Relaxed surfaces of MnNi3Ge2 (P21/m)

Miller indices refer to the conventional cell with roughly a = 5.6 Å, b = 3.8 Å, c = 7.2 Å, beta = 90.3°. A slab's termination, or an adsorbate's site, needn't be the most stable one. Unless it was free, the lattice is the bulk crystal's, which may come from another functional.

A (100) slab (8 Ge, 4 Mn and 12 Ni atoms), relaxed in RPBE:
24
Lattice="3.8226 0 0 0 7.272 0 0 0 25.0643" pbc="T T F"
Ni 2.867 1.467 7.612
Ge 0.956 2.78 7.854
Ge 2.867 6.427 8.087
Ni 2.867 4.042 8.359
Ni 0.956 0.431 8.915
Mn 0.956 5.173 9.502
Mn 2.867 2.072 10.041
Ni 2.867 6.771 10.605
Ge 2.867 4.434 11.047
Ge 0.956 0.724 11.332
Ni 0.956 3.105 11.663
Ni 0.956 5.727 12.298
Ni 2.867 1.361 12.769
Ni 2.867 3.983 13.405
Ge 2.867 6.363 13.735
Ge 0.956 2.654 14.021
Ni 0.956 0.316 14.463
Mn 0.956 5.016 15.027
Mn 2.867 1.914 15.566
Ni 2.867 6.657 16.152
Ni 0.956 3.045 16.708
Ge 0.956 0.66 16.982
Ge 2.867 4.306 17.214
Ni 0.956 5.62 17.455

A (100) slab with H added as an adsorbate (16 Ge, 1 H, 8 Mn and 24 Ni atoms, net moment 0.1 μB), relaxed in RPBE with the first 24 atoms held:
49
Lattice="-7.6451 0 0 -3.8226 -7.272 0 0 0 25.0643" pbc="T T F"
Ni -8.601 -5.805 6.362
Ni -4.778 -5.805 6.362
Ge -6.69 -4.492 6.604
Ge -2.867 -4.492 6.604
Ge -4.778 -0.845 6.837
Ge -0.956 -0.845 6.837
Ni -8.601 -3.23 7.109
Ni -4.778 -3.23 7.109
Ni -10.512 -6.842 7.665
Ni -6.69 -6.842 7.665
Mn -6.69 -2.1 8.252
Mn -2.867 -2.1 8.252
Mn -8.601 -5.201 8.791
Mn -4.778 -5.201 8.791
Ni -4.778 -0.501 9.355
Ni -0.956 -0.501 9.355
Ge -8.601 -2.838 9.797
Ge -4.778 -2.838 9.797
Ge -10.512 -6.548 10.082
Ge -6.69 -6.548 10.082
Ni -6.69 -4.167 10.413
Ni -2.867 -4.167 10.413
Ni -6.69 -1.545 11.048
Ni -2.867 -1.545 11.048
Ni -8.6 -5.94 11.532
Ni -4.779 -5.94 11.532
Ni -8.599 -3.298 12.149
Ni -4.78 -3.298 12.149
Ge -4.776 -0.929 12.517
Ge -0.957 -0.929 12.517
Ge -2.867 -4.618 12.75
Ge -6.69 -4.631 12.76
Ni -6.69 -6.971 13.24
Ni -10.512 -6.945 13.247
Mn -6.69 -2.269 13.788
Mn -2.867 -2.307 13.838
Mn -8.608 -5.324 14.304
Mn -4.771 -5.324 14.304
Ni -4.776 -0.598 14.929
Ni -0.958 -0.598 14.929
Ni -6.69 -4.208 15.478
Ge -6.69 -6.588 15.732
Ni -2.867 -4.285 15.68
Ge -10.512 -6.64 15.764
Ge -8.608 -2.945 15.962
Ge -4.771 -2.945 15.962
Ni -6.69 -1.66 16.231
Ni -2.867 -1.626 16.247
H -2.867 -5.215 16.957

A (100) slab with H added as an adsorbate (16 Ge, 1 H, 8 Mn and 24 Ni atoms, net moment 0.4 μB), relaxed in RPBE with the first 24 atoms held:
49
Lattice="-7.6451 0 0 -3.8226 -7.272 0 0 0 25.0643" pbc="T T F"
Ni -8.601 -5.805 6.362
Ni -4.778 -5.805 6.362
Ge -6.69 -4.492 6.604
Ge -2.867 -4.492 6.604
Ge -4.778 -0.845 6.837
Ge -0.956 -0.845 6.837
Ni -8.601 -3.23 7.109
Ni -4.778 -3.23 7.109
Ni -10.512 -6.842 7.665
Ni -6.69 -6.842 7.665
Mn -6.69 -2.1 8.252
Mn -2.867 -2.1 8.252
Mn -8.601 -5.201 8.791
Mn -4.778 -5.201 8.791
Ni -4.778 -0.501 9.355
Ni -0.956 -0.501 9.355
Ge -8.601 -2.838 9.797
Ge -4.778 -2.838 9.797
Ge -10.512 -6.548 10.082
Ge -6.69 -6.548 10.082
Ni -6.69 -4.167 10.413
Ni -2.867 -4.167 10.413
Ni -6.69 -1.545 11.048
Ni -2.867 -1.545 11.048
Ni -8.601 -5.898 11.522
Ni -4.778 -5.898 11.522
Ni -8.6 -3.278 12.157
Ni -4.779 -3.278 12.157
Ge -4.778 -0.896 12.468
Ge -0.956 -0.896 12.468
Ge -6.69 -4.6 12.786
Ge -2.867 -4.604 12.767
Ni -10.512 -6.94 13.22
Ni -6.69 -6.939 13.195
Mn -6.69 -2.233 13.766
Mn -2.867 -2.243 13.774
Mn -8.623 -5.341 14.326
Mn -4.756 -5.341 14.326
Ni -4.801 -0.614 14.871
Ni -0.933 -0.614 14.871
Ni -6.69 -4.224 15.424
Ni -2.867 -4.211 15.538
Ge -6.69 -6.606 15.705
Ge -10.512 -6.611 15.764
Ge -8.574 -2.913 15.958
Ge -4.805 -2.913 15.958
Ni -2.867 -1.639 16.166
Ni -6.69 -1.627 16.339
H -6.69 -1.838 17.822

A (100) slab with H added as an adsorbate (16 Ge, 1 H, 8 Mn and 24 Ni atoms, net moment 0.5 μB), relaxed in RPBE with the first 24 atoms held:
49
Lattice="-7.6451 0 0 -3.8226 -7.272 0 0 0 25.0643" pbc="T T F"
Ni -8.601 -5.805 6.362
Ni -4.778 -5.805 6.362
Ge -6.69 -4.492 6.604
Ge -2.867 -4.492 6.604
Ge -4.778 -0.845 6.837
Ge -0.956 -0.845 6.837
Ni -8.601 -3.23 7.109
Ni -4.778 -3.23 7.109
Ni -10.512 -6.842 7.665
Ni -6.69 -6.842 7.665
Mn -6.69 -2.1 8.252
Mn -2.867 -2.1 8.252
Mn -8.601 -5.201 8.791
Mn -4.778 -5.201 8.791
Ni -4.778 -0.501 9.355
Ni -0.956 -0.501 9.355
Ge -8.601 -2.838 9.797
Ge -4.778 -2.838 9.797
Ge -10.512 -6.548 10.082
Ge -6.69 -6.548 10.082
Ni -6.69 -4.167 10.413
Ni -2.867 -4.167 10.413
Ni -6.69 -1.545 11.048
Ni -2.867 -1.545 11.048
Ni -8.606 -5.889 11.519
Ni -4.773 -5.889 11.519
Ni -8.601 -3.273 12.157
Ni -4.778 -3.273 12.157
Ge -4.777 -0.892 12.455
Ge -0.957 -0.892 12.455
Ge -6.69 -4.586 12.78
Ge -2.867 -4.595 12.779
Ni -10.512 -6.936 13.202
Ni -6.69 -6.924 13.16
Mn -6.69 -2.218 13.774
Mn -2.867 -2.232 13.777
Mn -8.597 -5.317 14.33
Mn -4.782 -5.317 14.33
Ni -4.77 -0.595 14.84
Ni -0.964 -0.595 14.84
Ni -2.867 -4.193 15.503
Ni -6.69 -4.15 15.489
Ge -10.512 -6.583 15.705
Ge -6.69 -6.568 15.679
Ge -8.603 -2.905 15.971
Ge -4.776 -2.905 15.971
Ni -2.867 -1.601 16.188
Ni -6.69 -1.593 16.278
H -6.69 -0.336 17.254

A (100) slab with Cl added as an adsorbate (1 Cl, 16 Ge, 8 Mn and 24 Ni atoms, net moment 0.9 μB), relaxed in RPBE with the first 24 atoms held:
49
Lattice="-7.6451 0 0 -3.8226 -7.272 0 0 0 25.0643" pbc="T T F"
Ni -8.601 -5.805 6.362
Ni -4.778 -5.805 6.362
Ge -6.69 -4.492 6.604
Ge -2.867 -4.492 6.604
Ge -4.778 -0.845 6.837
Ge -0.956 -0.845 6.837
Ni -8.601 -3.23 7.109
Ni -4.778 -3.23 7.109
Ni -10.512 -6.842 7.665
Ni -6.69 -6.842 7.665
Mn -6.69 -2.1 8.252
Mn -2.867 -2.1 8.252
Mn -8.601 -5.201 8.791
Mn -4.778 -5.201 8.791
Ni -4.778 -0.501 9.355
Ni -0.956 -0.501 9.355
Ge -8.601 -2.838 9.797
Ge -4.778 -2.838 9.797
Ge -10.512 -6.548 10.082
Ge -6.69 -6.548 10.082
Ni -6.69 -4.167 10.413
Ni -2.867 -4.167 10.413
Ni -6.69 -1.545 11.048
Ni -2.867 -1.545 11.048
Ni -8.602 -5.875 11.511
Ni -4.778 -5.875 11.511
Ni -8.6 -3.264 12.162
Ni -4.779 -3.264 12.162
Ge -4.778 -0.886 12.451
Ge -0.956 -0.886 12.451
Ge -6.69 -4.569 12.787
Ge -2.867 -4.581 12.78
Ni -10.512 -6.927 13.147
Ni -6.69 -6.919 13.154
Mn -6.69 -2.192 13.82
Mn -2.867 -2.208 13.767
Mn -8.601 -5.349 14.312
Mn -4.778 -5.349 14.312
Ni -4.795 -0.583 14.85
Ni -0.938 -0.583 14.85
Ni -6.69 -4.198 15.418
Ni -2.867 -4.188 15.435
Ge -10.512 -6.57 15.71
Ge -6.69 -6.595 15.689
Ge -8.587 -2.916 15.906
Ge -4.792 -2.916 15.906
Ni -2.867 -1.625 16.161
Ni -6.69 -1.605 16.344
Cl -6.69 -0.254 18.165

A (100) slab with Cl added as an adsorbate (1 Cl, 16 Ge, 8 Mn and 24 Ni atoms, net moment 1.1 μB), relaxed in RPBE with the first 24 atoms held:
49
Lattice="-7.6451 0 0 -3.8226 -7.272 0 0 0 25.0643" pbc="T T F"
Ni -8.601 -5.805 6.362
Ni -4.778 -5.805 6.362
Ge -6.69 -4.492 6.604
Ge -2.867 -4.492 6.604
Ge -4.778 -0.845 6.837
Ge -0.956 -0.845 6.837
Ni -8.601 -3.23 7.109
Ni -4.778 -3.23 7.109
Ni -10.512 -6.842 7.665
Ni -6.69 -6.842 7.665
Mn -6.69 -2.1 8.252
Mn -2.867 -2.1 8.252
Mn -8.601 -5.201 8.791
Mn -4.778 -5.201 8.791
Ni -4.778 -0.501 9.355
Ni -0.956 -0.501 9.355
Ge -8.601 -2.838 9.797
Ge -4.778 -2.838 9.797
Ge -10.512 -6.548 10.082
Ge -6.69 -6.548 10.082
Ni -6.69 -4.167 10.413
Ni -2.867 -4.167 10.413
Ni -6.69 -1.545 11.048
Ni -2.867 -1.545 11.048
Ni -8.601 -5.881 11.513
Ni -4.778 -5.854 11.487
Ni -8.601 -3.266 12.198
Ni -4.778 -3.26 12.159
Ge -0.956 -0.883 12.379
Ge -4.778 -0.88 12.487
Ge -6.68 -4.58 12.778
Ge -2.876 -4.58 12.778
Ni -10.516 -6.934 13.145
Ni -6.686 -6.934 13.145
Mn -6.621 -2.198 13.812
Mn -2.935 -2.198 13.812
Mn -8.601 -5.422 14.291
Mn -4.778 -5.398 14.282
Ni -0.956 -0.616 14.733
Ni -4.778 -0.648 14.996
Ni -6.62 -4.232 15.403
Ni -2.936 -4.232 15.403
Ge -8.601 -2.992 15.46
Ge -10.529 -6.632 15.675
Ge -6.672 -6.632 15.675
Ge -4.778 -2.854 16.064
Ni -6.841 -1.633 16.369
Ni -2.716 -1.633 16.369
Cl -0.956 -1.568 18.008

A (100) slab (16 Ge, 8 Mn and 24 Ni atoms), relaxed in RPBE with the first 24 atoms held:
48
Lattice="-7.6451 0 0 -3.8226 -7.272 0 0 0 25.0643" pbc="T T F"
Ni -8.601 -5.805 6.362
Ni -4.778 -5.805 6.362
Ge -6.69 -4.492 6.604
Ge -2.867 -4.492 6.604
Ge -4.778 -0.845 6.837
Ge -0.956 -0.845 6.837
Ni -8.601 -3.23 7.109
Ni -4.778 -3.23 7.109
Ni -10.512 -6.842 7.665
Ni -6.69 -6.842 7.665
Mn -6.69 -2.1 8.252
Mn -2.867 -2.1 8.252
Mn -8.601 -5.201 8.791
Mn -4.778 -5.201 8.791
Ni -4.778 -0.501 9.355
Ni -0.956 -0.501 9.355
Ge -8.601 -2.838 9.797
Ge -4.778 -2.838 9.797
Ge -10.512 -6.548 10.082
Ge -6.69 -6.548 10.082
Ni -6.69 -4.167 10.413
Ni -2.867 -4.167 10.413
Ni -6.69 -1.545 11.048
Ni -2.867 -1.545 11.048
Ni -8.601 -5.913 11.523
Ni -4.778 -5.909 11.517
Ni -8.601 -3.288 12.155
Ni -4.778 -3.288 12.158
Ge -4.778 -0.911 12.491
Ge -0.956 -0.907 12.481
Ge -6.69 -4.616 12.772
Ge -2.866 -4.616 12.772
Ni -10.514 -6.956 13.21
Ni -6.688 -6.956 13.21
Mn -6.696 -2.256 13.773
Mn -2.861 -2.256 13.773
Mn -8.601 -5.367 14.311
Mn -4.778 -5.357 14.317
Ni -4.778 -0.616 14.903
Ni -0.956 -0.615 14.898
Ni -6.69 -4.226 15.451
Ni -2.867 -4.226 15.451
Ge -10.516 -6.611 15.729
Ge -6.686 -6.611 15.729
Ge -8.601 -2.955 15.93
Ge -4.778 -2.975 15.983
Ni -6.683 -1.651 16.2
Ni -2.874 -1.651 16.2
